Relaxed crystal structures

CaTa3O6 (Immm), relaxed in r2SCAN:
{"group": "Immm", "cell": {"a": 7.085, "b": 10.225, "c": 6.641}, "sites": [["Ca", "4j", 0.5, 0, 0.2457], ["Ta", "8n", 0.2739, 0.281, 0], ["Ta", "4i", 0, 0, 0.3072], ["O", "16o", 0.1962, 0.1365, 0.2221], ["O", "4g", 0, 0.3399, 0], ["O", "4h", 0, 0.3365, 0.5]]}

CaTa6O12 (Imm2), relaxed in r2SCAN:
{"group": "Imm2", "cell": {"a": 7.102, "b": 10.302, "c": 6.439}, "sites": [["Ca", "2b", 0, 0.5, 0.7083], ["Ta", "8e", 0.2692, 0.2838, 0.0009], ["Ta", "2a", 0, 0, 0.299], ["Ta", "2a", 0, 0, 0.7075], ["O", "8e", 0.1964, 0.1332, 0.2183], ["O", "8e", 0.1894, 0.1382, 0.78], ["O", "4d", 0, 0.3366, 0.9881], ["O", "4d", 0, 0.3218, 0.4981]]}

YTa6O12 (Imm2), relaxed in r2SCAN:
{"group": "Imm2", "cell": {"a": 7.106, "b": 10.228, "c": 6.451}, "sites": [["Y", "2b", 0, 0.5, 0.7177], ["Ta", "8e", 0.2707, 0.2857, -0.0014], ["Ta", "2a", 0, 0, 0.303], ["Ta", "2a", 0, 0, 0.7077], ["O", "8e", 0.2006, 0.1316, 0.2128], ["O", "8e", 0.1887, 0.14, 0.78], ["O", "4d", 0, 0.3418, 0.983], ["O", "4d", 0, 0.3263, 0.5005]]}

Ta3VO8 (Cmmm), relaxed in r2SCAN:
{"group": "Cmmm", "cell": {"a": 6.797, "b": 6.706, "c": 6.06}, "sites": [["V", "2a", 0, 0, 0], ["Ta", "2d", 0, 0, 0.5], ["Ta", "4l", 0, 0.5, 0.2384], ["O", "4g", 0.298, 0, 0], ["O", "4h", 0.2973, 0, 0.5], ["O", "8n", 0, 0.2038, 0.2629]]}

SrTa3O6 (Immm), relaxed in r2SCAN:
{"group": "Immm", "cell": {"a": 7.153, "b": 10.418, "c": 6.694}, "sites": [["Sr", "4j", 0.5, 0, 0.2441], ["Ta", "8n", 0.2724, 0.2826, 0], ["Ta", "4i", 0, 0, 0.3107], ["O", "16o", 0.1943, 0.1379, 0.2238], ["O", "4g", 0, 0.3297, 0], ["O", "4h", 0, 0.3259, 0.5]]}

HfTa6O12 (Imm2), relaxed in r2SCAN:
{"group": "Imm2", "cell": {"a": 7.018, "b": 10.102, "c": 6.516}, "sites": [["Hf", "2b", 0, 0.5, 0.7419], ["Ta", "8e", 0.2777, 0.2799, 0.9945], ["Ta", "2a", 0, 0, 0.3064], ["Ta", "2a", 0, 0, 0.7066], ["O", "8e", 0.2103, 0.1247, 0.2138], ["O", "8e", 0.1908, 0.1416, 0.7749], ["O", "4d", 0, 0.3491, 0.973], ["O", "4d", 0, 0.3435, 0.519]]}

SrTa4O8 (Pmm2), relaxed in r2SCAN:
{"group": "Pmm2", "cell": {"a": 7.156, "b": 10.412, "c": 6.548}, "sites": [["Sr", "1c", 0.5, 0, 0.245], ["Sr", "1c", 0.5, 0, 0.7663], ["Sr", "1b", 0, 0.5, 0.722], ["Ta", "4i", 0.2674, 0.2876, 0.0111], ["Ta", "4i", 0.2256, 0.2179, 0.5043], ["Ta", "1a", 0, 0, 0.3099], ["Ta", "1a", 0, 0, 0.7041], ["Ta", "1d", 0.5, 0.5, 0.8098], ["Ta", "1d", 0.5, 0.5, 0.2121], ["O", "4i", 0.194, 0.1367, 0.2248], ["O", "4i", 0.1936, 0.1372, 0.7847], ["O", "4i", 0.3058, 0.3642, 0.7288], ["O", "4i", 0.3125, 0.3611, 0.2871], ["O", "2g", 0, 0.3327, 1.0005], ["O", "2g", 0, 0.3215, 0.4974], ["O", "2h", 0.5, 0.1689, 0.5063], ["O", "2h", 0.5, 0.1809, 0.0054]]}

SrTa4O8 (Cm), relaxed in r2SCAN:
{"group": "Cm", "cell": {"a": 9.686, "b": 10.449, "c": 9.68, "beta": 95.3}, "sites": [["Sr", "2a", 0.3575, 0, 0.8575], ["Sr", "2a", 0.6407, 0, 0.1395], ["Sr", "2a", 0.8925, 0, 0.3876], ["Ta", "4b", 0.1464, 0.2849, 0.8711], ["Ta", "4b", 0.6513, 0.2854, 0.3797], ["Ta", "4b", 0.8754, 0.2846, 0.146], ["Ta", "4b", 0.3794, 0.2857, 0.647], ["Ta", "2a", 0.1638, 0, 0.1623], ["Ta", "2a", 0.6644, 0, 0.6615], ["Ta", "2a", 0.8656, 0, 0.8603], ["Ta", "2a", 0.3623, 0, 0.3632], ["O", "4b", 0.217, 0.1378, 0.0233], ["O", "4b", 0.7225, 0.1342, 0.5229], ["O", "4b", 0.0269, 0.137, 0.2195], ["O", "4b", 0.5238, 0.135, 0.7158], ["O", "4b", 0.9953, 0.1408, 0.8091], ["O", "4b", 0.4999, 0.1354, 0.3014], ["O", "4b", 0.8027, 0.1357, 0.9971], ["O", "4b", 0.3122, 0.1403, 0.4941], ["O", "4b", 0.0068, 0.3354, 0.0068], ["O", "4b", 0.5154, 0.3282, 0.5113], ["O", "4b", 0.2637, 0.3225, 0.2615], ["O", "4b", 0.7562, 0.3165, 0.7538]]}

SrTa4O8 (R3m), relaxed in r2SCAN:
{"group": "R3m", "cell": {"a": 5.96, "c": 18.563}, "sites": [["Sr", "3a", 0, 0, 0.503], ["Ta", "3a", 0, 0, 0.0028], ["Ta", "9b", 0.4843, 0.5157, -0.0002], ["O", "3a", 0, 0, 0.2577], ["O", "3a", 0, 0, 0.7164], ["O", "9b", 0.1614, 0.8386, 0.0705], ["O", "9b", 0.8314, 0.1686, 0.9409]]}
